Relaxed structures from a DFT study of As on Hf's site in HfZrO4 (P-1)

They can include metastable forms and reference structures, such as a clean host or a free molecule. Learned potentials proposed many of the starting structures, and made any amorphous part.

A periodic cell (AsHf11O48Zr12, charge +1), relaxed in r2SCAN:
72
Lattice="-6.0065 5.1987 -5.2178 -6.0416 -5.2094 -5.2139 -3.3502 0.0228 10.493" pbc="T T T"
O -8.581 -0.857 -7.091
Zr -10.318 0.249 -6.689
Hf -7.38 -2.329 -6.328
Hf -7.35 2.806 -6.289
O -9.052 1.714 -5.998
O -10.938 -1.274 -5.308
O -6.239 1.255 -5.109
O -11.352 1.296 -4.997
O -6.09 -3.789 -4.918
O -8.132 -1.682 -4.482
O -8.097 3.493 -4.428
Hf -9.83 -2.808 -4.099
Hf -9.765 2.379 -4.105
Zr -6.882 -0.273 -3.711
Zr -12.048 -0.216 -3.659
O -8.593 0.87 -3.389
O -5.307 -1.736 -2.937
O -10.454 -1.354 -2.689
O -5.334 3.775 -2.703
O -5.792 1.255 -2.467
O -10.906 1.351 -2.428
O -6.038 -4.116 -2.204
O -7.555 -0.922 -1.82
O -2.516 -0.91 -1.829
O -7.716 4.221 -1.803
O -12.76 -0.846 -1.735
Zr -9.318 0.207 -1.488
Zr -4.185 0.235 -1.474
Zr -14.489 0.213 -1.437
Hf -6.479 -2.483 -1.061
Hf -6.458 2.8 -1.065
O -2.988 1.707 -0.773
O -8.235 -3.472 -0.722
O -8.154 1.698 -0.74
O -4.916 -1.281 -0.171
O -10.038 -1.249 -0.063
O -5.33 1.3 0.147
O -10.51 1.311 0.153
O -12.394 -1.67 0.841
O -7.234 -1.729 0.822
O -7.22 3.499 0.821
Hf -8.925 2.402 1.129
Hf -8.942 -2.794 1.154
Zr -11.193 -0.167 1.529
Zr -6.028 -0.224 1.507
Zr -0.868 -0.2 1.583
O -7.742 0.906 1.832
O -2.6 0.924 1.841
O -13.09 1.103 1.799
O -7.754 -4.279 1.896
O -9.622 -1.31 2.521
O -4.447 -1.344 2.487
O -9.542 3.882 2.545
O -10.07 1.382 2.76
O -4.925 1.366 2.768
O -10.08 -3.845 2.858
O -6.74 -0.868 3.429
Zr -3.348 0.235 3.731
Zr -8.444 0.258 3.722
Hf -5.526 -2.36 4.117
Hf -5.548 2.833 4.18
O -7.307 -3.378 4.506
O -7.274 1.768 4.463
O -9.042 -1.297 5.122
O -4.07 -1.261 5.152
O -9.14 3.982 5.167
O -4.491 1.314 5.42
O -6.421 -1.72 6.028
As -7.925 -2.723 6.142
Hf -8.038 2.394 6.36
Zr -5.137 -0.192 6.799
O -6.849 0.906 7.082

A periodic cell (AsHf11O48Zr12, charge -1), relaxed in r2SCAN:
72
Lattice="-6.0065 5.1987 -5.2178 -6.0416 -5.2094 -5.2139 -3.3502 0.0228 10.493" pbc="T T T"
O -8.558 -0.879 -7.049
Zr -10.294 0.229 -6.713
Hf -7.374 -2.398 -6.288
Hf -7.347 2.814 -6.285
O -9.065 1.741 -6.013
O -6.422 -4.036 -5.251
O -10.958 -1.271 -5.319
O -6.26 1.306 -5.089
O -11.36 1.288 -5.029
O -8.151 -1.743 -4.415
O -8.078 3.481 -4.41
Hf -9.85 -2.822 -4.135
Hf -9.778 2.386 -4.107
Zr -6.887 -0.276 -3.693
Zr -12.065 -0.217 -3.665
O -8.625 0.874 -3.394
O -10.499 -1.359 -2.712
O -5.311 3.854 -2.724
O -5.411 -1.255 -2.568
O -10.944 1.353 -2.451
O -5.83 1.385 -2.486
O -5.944 -3.974 -2.332
O -7.729 -0.958 -1.795
O -2.503 -0.866 -1.797
O -7.67 4.28 -1.799
O -12.793 -0.872 -1.749
Zr -14.561 0.218 -1.468
Zr -9.355 0.203 -1.496
Zr -4.271 0.195 -1.502
Hf -6.447 -2.395 -1.074
Hf -6.468 2.826 -1.083
O -8.194 -3.483 -0.754
O -8.175 1.726 -0.766
O -3.102 1.78 -0.829
O -10.048 -1.287 -0.091
O -4.88 -1.281 -0.044
O -5.398 1.27 0.136
O -10.483 1.272 0.154
O -7.231 -1.721 0.824
O -7.225 3.486 0.831
O -12.352 -1.743 0.854
Hf -8.949 -2.808 1.102
Hf -8.925 2.386 1.124
Zr -0.859 -0.162 1.512
Zr -11.143 -0.24 1.559
Zr -6.032 -0.225 1.55
O -12.881 0.901 1.832
O -7.759 0.882 1.829
O -2.64 0.887 1.803
O -7.765 -4.283 1.874
O -4.436 -1.358 2.531
O -9.576 -1.347 2.508
O -9.556 3.87 2.542
O -10.105 -3.827 2.709
O -4.943 1.358 2.749
O -10.066 1.374 2.776
O -6.752 -0.895 3.483
Zr -3.332 0.239 3.718
Zr -8.499 0.239 3.763
Hf -5.508 -2.373 4.136
Hf -5.583 2.824 4.16
O -7.253 -3.494 4.51
O -7.287 1.744 4.457
O -3.999 -1.264 5.137
O -9.256 -1.167 5.085
O -9.086 3.917 5.161
O -4.488 1.285 5.351
O -6.227 -1.823 6.081
As -7.727 -2.876 6.231
Hf -8.051 2.406 6.368
Zr -5.138 -0.177 6.79
O -6.893 0.847 7.033

A periodic cell (AsHf11O48Zr12, atomic moments summing to 0.9 μB), relaxed in r2SCAN:
72
Lattice="-6.0065 5.1987 -5.2178 -6.0416 -5.2094 -5.2139 -3.3502 0.0228 10.493" pbc="T T T"
O -8.565 -0.863 -7.062
Zr -10.314 0.228 -6.702
Hf -7.376 -2.381 -6.299
Hf -7.356 2.803 -6.289
O -9.074 1.733 -6.016
O -10.953 -1.28 -5.316
O -6.29 -3.952 -5.149
O -6.26 1.278 -5.101
O -11.368 1.282 -5.026
O -8.145 -1.729 -4.438
O -8.087 3.475 -4.412
Hf -9.848 -2.824 -4.128
Hf -9.779 2.38 -4.11
Zr -6.884 -0.281 -3.704
Zr -12.064 -0.221 -3.661
O -8.623 0.866 -3.398
O -10.484 -1.36 -2.703
O -5.343 -1.397 -2.684
O -5.322 3.825 -2.717
O -5.824 1.335 -2.483
O -10.938 1.353 -2.448
O -5.961 -3.998 -2.321
O -7.65 -0.923 -1.792
O -2.504 -0.877 -1.805
O -7.678 4.272 -1.793
O -12.781 -0.853 -1.734
Zr -14.548 0.202 -1.461
Zr -9.345 0.204 -1.497
Zr -4.254 0.193 -1.505
Hf -6.456 -2.424 -1.072
Hf -6.469 2.811 -1.078
O -8.18 1.724 -0.763
O -3.063 1.741 -0.816
O -8.205 -3.476 -0.747
O -10.042 -1.272 -0.08
O -4.897 -1.283 -0.084
O -5.379 1.275 0.133
O -10.504 1.285 0.15
O -7.232 -1.728 0.829
O -7.227 3.485 0.831
O -12.368 -1.721 0.853
Hf -8.944 -2.803 1.119
Hf -8.929 2.387 1.125
Zr -11.161 -0.219 1.547
Zr -6.034 -0.225 1.534
Zr -0.867 -0.18 1.535
O -7.761 0.883 1.827
O -2.629 0.895 1.813
O -12.967 0.966 1.807
O -7.765 -4.282 1.887
O -4.437 -1.354 2.516
O -9.597 -1.34 2.515
O -9.553 3.869 2.543
O -10.107 -3.842 2.76
O -10.076 1.373 2.766
O -4.94 1.36 2.753
O -6.747 -0.885 3.468
Zr -8.483 0.241 3.749
Zr -3.339 0.241 3.721
Hf -5.507 -2.366 4.121
Hf -5.574 2.826 4.167
O -7.283 -3.439 4.515
O -7.289 1.755 4.453
O -4.041 -1.261 5.148
O -9.169 -1.224 5.109
O -9.113 3.929 5.162
O -4.488 1.298 5.372
O -6.312 -1.79 6.068
As -7.783 -2.83 6.185
Hf -8.051 2.399 6.36
Zr -5.138 -0.171 6.797
O -6.885 0.86 7.04

A periodic cell (AsHf23O96Zr24, charge +1), relaxed in r2SCAN:
144
Lattice="4.2063 -10.4216 -5.2528 -4.2767 -10.3946 5.2606 -6.9153 -0.0147 -10.4522" pbc="T T T"
Zr -3.581 -10.639 -14.127
O -2.706 -9.34 -12.705
O -4.407 -11.407 -12.292
O -4.206 -6.122 -12.302
Zr -0.98 -10.172 -11.97
Hf -3.16 -12.827 -11.561
Hf -3.151 -7.71 -11.565
O -4.855 -13.932 -11.247
O -4.901 -8.702 -11.247
O -6.622 -16.95 -10.599
O -6.725 -11.73 -10.57
O -1.61 -11.693 -10.583
O -6.685 -6.5 -10.587
O -6.705 -1.247 -10.572
O -2.02 -9.126 -10.279
O -7.022 -19.415 -10.145
O -4.012 -17.367 -9.704
O -3.918 -12.17 -9.657
O -3.89 -6.976 -9.667
As -5.514 -18.365 -9.586
Hf -5.629 -13.26 -9.378
Hf -5.613 -8.045 -9.375
Hf -0.459 -8.03 -9.379
Hf -5.597 -2.828 -9.379
Zr -7.826 -15.904 -8.954
Zr -2.706 -5.451 -8.981
Zr -7.812 -5.43 -8.957
Zr -2.725 -15.832 -8.937
Zr -7.848 -10.656 -8.941
Zr -2.714 -10.653 -8.935
O -4.454 -14.767 -8.653
O -4.45 -9.558 -8.656
O 0.717 -9.519 -8.658
O -4.416 -4.323 -8.676
O -6.247 -17.368 -8.172
O -6.276 -11.812 -7.951
O -1.125 -11.785 -7.968
O -6.219 -6.569 -7.968
O -1.122 -6.56 -8
O -6.228 -1.411 -7.952
O -6.736 -14.35 -7.715
O -1.645 -14.28 -7.746
O -6.754 -9.07 -7.721
O -1.601 -9.064 -7.711
O -6.727 -3.876 -7.727
O -3.447 -16.517 -7.051
O 1.693 -11.321 -7.074
O -8.53 -6.099 -7.052
O -8.556 -11.278 -7.003
O -3.438 -11.304 -7.021
O -3.419 -6.086 -7.044
Zr -0.019 -10.195 -6.757
Zr -5.136 -4.974 -6.754
Zr -5.129 -15.382 -6.715
Zr -5.158 -10.2 -6.742
Hf -7.323 -7.578 -6.36
Hf -2.281 -18.016 -6.315
Hf -7.385 -12.821 -6.312
Hf -2.248 -12.804 -6.317
Hf -2.253 -7.599 -6.328
O -3.959 -3.446 -6.056
O -3.993 -19.097 -6.011
O -9.099 -13.882 -6.027
O -3.978 -13.89 -6.019
O -3.981 -8.673 -6.033
O 1.222 -8.719 -6.027
O -9.105 -8.603 -5.972
O -5.862 -16.896 -5.404
O -0.704 -16.897 -5.358
O -0.696 -11.692 -5.355
O -0.678 -6.493 -5.371
O -5.845 -11.676 -5.329
O -5.858 -6.479 -5.329
O -6.303 -14.32 -5.095
O -1.168 -14.335 -5.133
O -6.308 -9.113 -5.107
O -1.141 -9.13 -5.118
O -6.259 -3.926 -5.104
O -1.152 -3.924 -5.136
O 2.117 -12.145 -4.459
O 2.139 -6.933 -4.49
O -3.003 -1.701 -4.469
O -3.037 -17.328 -4.439
O -8.184 -12.096 -4.441
O -3.025 -12.146 -4.429
O -3.008 -6.938 -4.435
Hf 0.413 -13.218 -4.162
Hf 0.421 -8.035 -4.157
Hf -4.746 -13.211 -4.117
Hf -4.715 -8.02 -4.129
Hf -4.698 -2.81 -4.144
Zr -1.83 -15.828 -3.721
Zr -6.99 -10.598 -3.721
Zr -1.826 -10.633 -3.714
Zr -1.796 -5.427 -3.723
O 1.583 -14.737 -3.463
O -8.88 -9.308 -3.459
O -3.567 -14.726 -3.425
O -3.556 -9.527 -3.425
O 1.593 -9.524 -3.428
O -3.526 -4.316 -3.439
O -0.199 -6.569 -2.752
O -0.255 -16.977 -2.747
O -0.256 -11.769 -2.746
O -5.409 -11.729 -2.741
O -5.35 -6.558 -2.728
O -0.727 -14.26 -2.512
O -5.877 -14.232 -2.485
O -0.728 -9.061 -2.506
O -5.876 -9.048 -2.487
O -0.672 -3.862 -2.511
O -0.736 -19.482 -2.422
O -7.731 -11.244 -1.861
O -2.563 -16.495 -1.804
O -2.557 -11.294 -1.795
O -2.516 -6.084 -1.809
Zr 0.874 -15.388 -1.559
Zr 0.922 -5.002 -1.556
Zr -4.303 -15.377 -1.514
Zr -4.274 -10.179 -1.506
Zr 0.844 -10.214 -1.532
Zr -4.242 -4.983 -1.516
Hf -1.388 -17.977 -1.092
Hf -6.531 -12.754 -1.096
Hf -1.378 -12.808 -1.096
Hf -1.351 -7.596 -1.097
Hf -1.337 -2.389 -1.088
O -3.093 -13.88 -0.797
O -3.073 -8.67 -0.795
O -3.051 -3.467 -0.81
O -4.943 -11.683 -0.11
O -0.279 -14.374 0.099
O -0.284 -9.142 0.116
O -0.224 -3.916 0.093
O -5.387 -9.116 0.159
O -2.132 -12.152 0.813
O -2.098 -6.937 0.797
Hf -3.843 -13.237 1.099
Hf -3.809 -8.011 1.105
Zr -6.056 -10.626 1.549
O -2.643 -14.756 1.792
O -2.643 -9.513 1.84
O -4.461 -11.757 2.52
Zr -3.363 -10.196 3.747

A periodic cell (AsHf23O96Zr24, charge -1), relaxed in r2SCAN:
144
Lattice="4.2063 -10.4216 -5.2528 -4.2767 -10.3946 5.2606 -6.9153 -0.0147 -10.4522" pbc="T T T"
Zr -3.569 -10.603 -14.186
O -2.607 -9.202 -12.822
O -4.362 -11.345 -12.265
O -4.399 -6.161 -12.273
Zr -0.958 -10.19 -11.984
Hf -3.17 -12.808 -11.559
Hf -3.122 -7.613 -11.572
O -4.874 -8.689 -11.257
O -4.87 -13.9 -11.25
O -6.721 -11.69 -10.554
O -1.591 -11.697 -10.585
O -6.713 -6.5 -10.559
O -6.651 -1.334 -10.568
O -2.028 -9.139 -10.306
O -3.89 -6.952 -9.66
O -3.901 -12.165 -9.642
As -5.29 -18.523 -9.491
Hf -5.634 -13.232 -9.354
Hf -5.599 -8.034 -9.387
Hf -0.473 -8.032 -9.369
Hf -5.596 -2.828 -9.367
Zr -7.835 -15.887 -8.916
Zr -2.718 -15.82 -8.922
Zr -7.854 -10.634 -8.917
Zr -2.703 -10.644 -8.938
Zr -7.835 -5.436 -8.926
Zr -2.687 -5.448 -8.94
O -4.471 -14.782 -8.676
O 0.687 -9.56 -8.682
O -4.433 -9.544 -8.657
O -4.418 -4.34 -8.657
O -1.126 -11.788 -7.965
O -6.228 -6.564 -7.958
O -6.216 -1.376 -7.952
O -6.257 -11.746 -7.947
O -1.108 -6.578 -7.947
O -6.364 -16.857 -7.787
O -1.641 -14.277 -7.733
O -6.761 -14.219 -7.715
O -6.733 -9.052 -7.724
O -1.609 -9.067 -7.713
O -6.732 -3.862 -7.71
O 1.702 -11.299 -7.051
O -3.448 -16.489 -7.023
O -8.576 -11.29 -7.002
O -3.42 -11.285 -7.011
O -8.545 -6.109 -6.987
O -3.412 -6.087 -7.019
Zr -5.217 -15.426 -6.735
Zr -5.149 -10.199 -6.743
Zr -0.023 -10.193 -6.748
Zr -5.132 -4.972 -6.744
Hf -2.293 -18.012 -6.323
Hf -7.406 -12.795 -6.301
Hf -2.267 -12.812 -6.305
Hf -7.303 -7.586 -6.349
Hf -2.239 -7.601 -6.309
O 1.127 -8.657 -6.061
O -4.008 -19.081 -6.029
O -9.109 -13.888 -6
O -3.985 -13.869 -6.033
O -9.042 -8.714 -5.954
O -3.967 -8.665 -6.034
O -3.946 -3.462 -6.033
O -0.717 -16.901 -5.36
O -5.823 -16.904 -5.273
O -5.819 -11.7 -5.331
O -0.691 -11.694 -5.342
O -5.795 -6.477 -5.346
O -0.685 -6.482 -5.339
O -6.31 -14.346 -5.096
O -1.167 -14.34 -5.113
O -6.267 -9.146 -5.114
O -1.171 -9.138 -5.105
O -6.264 -3.924 -5.095
O -1.139 -3.927 -5.118
O -3.025 -17.364 -4.421
O -3.013 -12.155 -4.411
O -8.141 -12.15 -4.393
O 2.126 -12.148 -4.439
O -8.006 -7.048 -4.388
O 2.115 -6.966 -4.436
O -3.002 -6.945 -4.411
O -2.987 -1.739 -4.432
Hf -4.729 -13.242 -4.139
Hf 0.413 -13.221 -4.143
Hf -4.714 -8.023 -4.13
Hf 0.413 -8.028 -4.145
Hf -4.7 -2.811 -4.133
Zr -1.835 -15.85 -3.702
Zr -6.918 -10.654 -3.696
Zr -1.816 -10.637 -3.702
Zr -1.804 -5.424 -3.707
O -3.568 -14.745 -3.424
O 1.568 -14.743 -3.446
O -8.654 -9.516 -3.419
O -3.552 -9.537 -3.428
O 1.568 -9.549 -3.446
O -3.54 -4.325 -3.424
O -0.252 -16.972 -2.755
O -5.356 -11.769 -2.718
O -0.243 -11.774 -2.727
O -5.349 -6.557 -2.721
O -0.243 -6.566 -2.733
O -0.771 -19.451 -2.555
O -5.87 -14.252 -2.475
O -0.743 -14.258 -2.491
O -5.854 -9.05 -2.491
O -0.73 -9.058 -2.49
O -0.715 -3.842 -2.501
O -2.575 -16.498 -1.801
O -7.676 -11.277 -1.791
O -2.543 -11.281 -1.784
O -2.531 -6.076 -1.784
Zr -4.28 -15.393 -1.497
Zr 0.826 -15.385 -1.509
Zr -4.269 -10.182 -1.504
Zr 0.869 -10.191 -1.523
Zr -4.252 -4.98 -1.497
Zr 0.881 -4.989 -1.531
Hf -1.371 -18.01 -1.057
Hf -6.506 -12.782 -1.068
Hf -1.366 -12.796 -1.07
Hf -1.355 -7.593 -1.08
Hf -1.338 -2.384 -1.07
O -3.092 -13.867 -0.788
O -3.076 -8.67 -0.793
O -3.058 -3.459 -0.795
O 0.064 -16.778 -0.181
O -4.941 -11.677 -0.095
O -0.441 -19.655 -0.024
O -0.286 -14.283 0.139
O -5.405 -9.126 0.114
O -0.278 -9.124 0.124
O -0.25 -3.933 0.122
O -2.142 -12.118 0.817
O -2.115 -6.933 0.816
Hf -3.839 -13.228 1.111
Hf -3.839 -8.008 1.099
Zr -6.068 -10.614 1.539
O -2.671 -14.724 1.818
O -2.645 -9.488 1.849
O -4.477 -11.746 2.525
Zr -3.439 -10.192 3.726

A periodic cell (AsHf23O96Zr24, atomic moments summing to 0.9 μB), relaxed in r2SCAN:
144
Lattice="4.2063 -10.4216 -5.2528 -4.2767 -10.3946 5.2606 -6.9153 -0.0147 -10.4522" pbc="T T T"
Zr -3.573 -10.616 -14.164
O -2.621 -9.217 -12.811
O -4.363 -11.35 -12.265
O -4.308 -6.123 -12.268
Zr -0.974 -10.185 -11.973
Hf -3.166 -12.814 -11.556
Hf -3.126 -7.642 -11.569
O -4.867 -13.905 -11.251
O -4.877 -8.687 -11.26
O -6.749 -16.861 -10.604
O -6.719 -11.706 -10.558
O -1.597 -11.695 -10.579
O -6.699 -6.5 -10.569
O -6.677 -1.311 -10.567
O -2.032 -9.138 -10.302
O -3.887 -6.96 -9.656
O -3.906 -12.172 -9.642
As -5.352 -18.472 -9.542
Hf -5.634 -13.241 -9.362
Hf -5.6 -8.036 -9.386
Hf -0.471 -8.032 -9.371
Hf -5.597 -2.827 -9.368
Zr -2.694 -5.446 -8.951
Zr -7.825 -15.896 -8.928
Zr -2.715 -15.811 -8.917
Zr -7.85 -10.643 -8.922
Zr -2.71 -10.649 -8.934
Zr -7.827 -5.434 -8.936
O -4.465 -14.777 -8.671
O -4.443 -9.553 -8.656
O 0.692 -9.55 -8.672
O -4.418 -4.332 -8.661
O -1.128 -11.789 -7.961
O -6.22 -6.564 -7.961
O -1.113 -6.573 -7.961
O -6.219 -1.38 -7.95
O -6.285 -17.003 -7.903
O -6.267 -11.774 -7.944
O -6.754 -14.271 -7.712
O -1.642 -14.278 -7.735
O -6.743 -9.055 -7.721
O -1.609 -9.068 -7.712
O -6.731 -3.862 -7.714
O 1.701 -11.307 -7.053
O -3.442 -16.495 -7.027
O -8.567 -11.274 -6.991
O -3.429 -11.293 -7.01
O -8.535 -6.101 -7.005
O -3.416 -6.085 -7.022
Zr -5.193 -15.424 -6.735
Zr -5.155 -10.2 -6.74
Zr -0.021 -10.196 -6.747
Zr -5.134 -4.97 -6.746
Hf -7.298 -7.576 -6.358
Hf -2.288 -18.015 -6.315
Hf -7.4 -12.805 -6.303
Hf -2.265 -12.814 -6.303
Hf -2.244 -7.6 -6.313
O -4.008 -19.085 -6.023
O -9.11 -13.878 -6.009
O -3.987 -13.886 -6.031
O -9.075 -8.655 -5.955
O -3.976 -8.667 -6.031
O 1.169 -8.685 -6.043
O -3.953 -3.453 -6.041
O -0.71 -16.902 -5.351
O -5.837 -16.899 -5.309
O -5.829 -11.691 -5.326
O -0.695 -11.695 -5.343
O -5.83 -6.474 -5.329
O -0.681 -6.489 -5.347
O -6.311 -14.337 -5.097
O -1.168 -14.341 -5.116
O -6.29 -9.131 -5.108
O -1.158 -9.135 -5.11
O -6.26 -3.92 -5.095
O -1.145 -3.927 -5.124
O -3.029 -17.357 -4.419
O -3.02 -12.156 -4.415
O -8.158 -12.127 -4.406
O 2.124 -12.149 -4.44
O -8.104 -7.001 -4.404
O 2.134 -6.96 -4.445
O -3.005 -6.943 -4.417
O -2.992 -1.725 -4.444
Hf -4.735 -13.238 -4.131
Hf 0.412 -13.222 -4.145
Hf -4.716 -8.023 -4.124
Hf 0.418 -8.031 -4.146
Hf -4.695 -2.809 -4.133
Zr -1.833 -15.844 -3.701
Zr -6.941 -10.635 -3.704
Zr -1.818 -10.638 -3.704
Zr -1.799 -5.427 -3.71
O -3.567 -14.743 -3.42
O 1.573 -14.745 -3.449
O -3.554 -9.535 -3.424
O 1.579 -9.543 -3.44
O -8.743 -9.438 -3.442
O -3.534 -4.324 -3.426
O -0.249 -16.978 -2.742
O -5.378 -11.756 -2.726
O -0.245 -11.772 -2.729
O -5.348 -6.558 -2.718
O -0.221 -6.567 -2.736
O -0.764 -19.466 -2.502
O -0.735 -14.26 -2.495
O -5.871 -14.246 -2.476
O -5.864 -9.051 -2.486
O -0.728 -9.06 -2.495
O -0.7 -3.85 -2.503
O -2.56 -16.493 -1.788
O -7.698 -11.256 -1.816
O -2.547 -11.287 -1.786
O -2.524 -6.08 -1.79
Zr -4.285 -15.389 -1.498
Zr 0.845 -15.388 -1.522
Zr -4.27 -10.182 -1.501
Zr 0.862 -10.197 -1.524
Zr -4.247 -4.984 -1.498
Zr 0.896 -4.991 -1.538
Hf -1.37 -18.002 -1.062
Hf -6.515 -12.77 -1.078
Hf -1.368 -12.802 -1.076
Hf -1.349 -7.595 -1.084
Hf -1.341 -2.392 -1.075
O -3.091 -13.871 -0.789
O -3.072 -8.672 -0.788
O -3.058 -3.463 -0.796
O -4.942 -11.681 -0.099
O -0.297 -19.567 0.083
O -0.284 -14.325 0.125
O -5.397 -9.123 0.134
O -0.275 -9.134 0.122
O -0.241 -3.929 0.113
O -2.136 -12.132 0.821
O -2.106 -6.937 0.813
Hf -3.838 -13.235 1.108
Hf -3.826 -8.012 1.108
Zr -6.065 -10.617 1.546
O -2.661 -14.739 1.811
O -2.641 -9.496 1.855
O -4.472 -11.752 2.525
Zr -3.423 -10.207 3.731

A periodic cell (AsHf11O48Zr12, charge +1), relaxed in HSE06:
72
Lattice="-6.0065 5.1987 -5.2178 -6.0416 -5.2094 -5.2139 -3.3502 0.0228 10.493" pbc="T T T"
O -8.595 -0.853 -7.114
Zr -10.314 0.247 -6.688
Hf -7.375 -2.321 -6.332
Hf -7.352 2.81 -6.291
O -9.053 1.699 -5.991
O -10.942 -1.266 -5.311
O -6.235 1.245 -5.105
O -11.348 1.289 -4.991
O -6.073 -3.779 -4.892
O -8.133 -1.66 -4.495
O -8.094 3.508 -4.436
Hf -9.824 -2.808 -4.094
Hf -9.757 2.377 -4.101
Zr -6.877 -0.281 -3.712
Zr -12.052 -0.214 -3.654
O -8.574 0.873 -3.374
O -5.32 -1.762 -2.97
O -10.468 -1.343 -2.691
O -5.347 3.775 -2.704
O -5.776 1.234 -2.462
O -10.892 1.341 -2.425
O -6.028 -4.141 -2.192
O -12.778 -0.85 -1.751
O -7.568 -0.933 -1.842
O -2.53 -0.912 -1.846
O -7.732 4.213 -1.818
Zr -9.313 0.205 -1.495
Zr -4.171 0.243 -1.468
Zr -14.487 0.218 -1.439
Hf -6.476 -2.483 -1.069
Hf -6.461 2.797 -1.064
O -2.982 1.698 -0.761
O -8.232 -3.494 -0.715
O -8.156 1.679 -0.731
O -4.917 -1.268 -0.182
O -10.04 -1.239 -0.069
O -10.51 1.306 0.16
O -5.322 1.293 0.155
O -12.391 -1.651 0.832
O -7.231 -1.714 0.81
O -7.221 3.517 0.813
Hf -8.923 2.4 1.133
Hf -8.94 -2.797 1.153
Zr -11.197 -0.161 1.529
Zr -6.033 -0.224 1.508
Zr -0.866 -0.198 1.593
O -7.725 0.914 1.85
O -13.095 1.128 1.805
O -7.736 -4.268 1.915
O -2.584 0.927 1.857
O -9.634 -1.297 2.513
O -4.461 -1.336 2.483
O -9.556 3.895 2.542
O -10.058 1.374 2.762
O -4.91 1.356 2.772
O -10.068 -3.852 2.86
O -6.756 -0.875 3.411
Zr -3.345 0.231 3.726
Zr -8.441 0.254 3.721
Hf -5.537 -2.362 4.119
Hf -5.55 2.834 4.179
O -7.321 -3.379 4.528
O -7.275 1.753 4.47
O -9.039 -1.299 5.113
O -4.084 -1.253 5.151
O -9.145 3.999 5.163
O -4.489 1.304 5.426
O -6.45 -1.713 6.023
As -7.927 -2.727 6.144
Hf -8.033 2.391 6.361
Zr -5.147 -0.196 6.8
O -6.827 0.917 7.102

A periodic cell (AsHf11O48Zr12, charge -1), relaxed in HSE06:
72
Lattice="-6.0065 5.1987 -5.2178 -6.0416 -5.2094 -5.2139 -3.3502 0.0228 10.493" pbc="T T T"
O -8.571 -0.878 -7.067
Zr -10.298 0.225 -6.717
Hf -7.373 -2.399 -6.285
Hf -7.351 2.813 -6.287
O -9.072 1.728 -6.012
O -6.417 -4.054 -5.256
O -10.962 -1.261 -5.323
O -6.258 1.301 -5.085
O -11.36 1.278 -5.027
O -8.149 -1.734 -4.42
O -8.077 3.495 -4.419
Hf -9.85 -2.823 -4.134
Hf -9.777 2.385 -4.109
Zr -6.889 -0.275 -3.691
Zr -12.07 -0.214 -3.659
O -8.612 0.878 -3.381
O -10.515 -1.348 -2.715
O -5.322 3.867 -2.73
O -5.427 -1.226 -2.56
O -5.816 1.385 -2.485
O -10.932 1.344 -2.45
O -5.93 -3.986 -2.332
O -7.749 -0.968 -1.814
O -12.81 -0.874 -1.759
O -2.517 -0.867 -1.81
O -7.684 4.279 -1.814
Zr -14.565 0.213 -1.469
Zr -9.351 0.201 -1.502
Zr -4.274 0.194 -1.507
Hf -6.445 -2.392 -1.08
Hf -6.47 2.831 -1.087
O -8.176 1.712 -0.759
O -3.108 1.769 -0.823
O -8.193 -3.501 -0.747
O -10.049 -1.28 -0.094
O -4.882 -1.273 -0.047
O -5.398 1.261 0.14
O -10.48 1.261 0.158
O -12.348 -1.728 0.847
O -7.229 -1.705 0.814
O -7.227 3.504 0.825
Hf -8.944 -2.811 1.102
Hf -8.922 2.382 1.126
Zr -0.86 -0.155 1.512
Zr -11.14 -0.243 1.561
Zr -6.035 -0.225 1.553
O -12.864 0.921 1.835
O -7.742 0.886 1.845
O -2.623 0.895 1.819
O -7.746 -4.269 1.901
O -9.585 -1.341 2.507
O -4.449 -1.348 2.529
O -9.568 3.88 2.542
O -10.095 -3.842 2.708
O -4.931 1.346 2.751
O -10.054 1.363 2.777
O -6.767 -0.905 3.471
Zr -3.33 0.239 3.713
Zr -8.499 0.236 3.763
Hf -5.507 -2.374 4.132
Hf -5.587 2.824 4.157
O -7.256 -3.506 4.546
O -7.289 1.729 4.464
O -4.007 -1.255 5.134
O -9.266 -1.149 5.081
O -9.088 3.92 5.155
O -4.485 1.275 5.355
O -6.228 -1.83 6.084
As -7.69 -2.889 6.232
Hf -8.049 2.407 6.368
Zr -5.141 -0.174 6.797
O -6.879 0.847 7.044
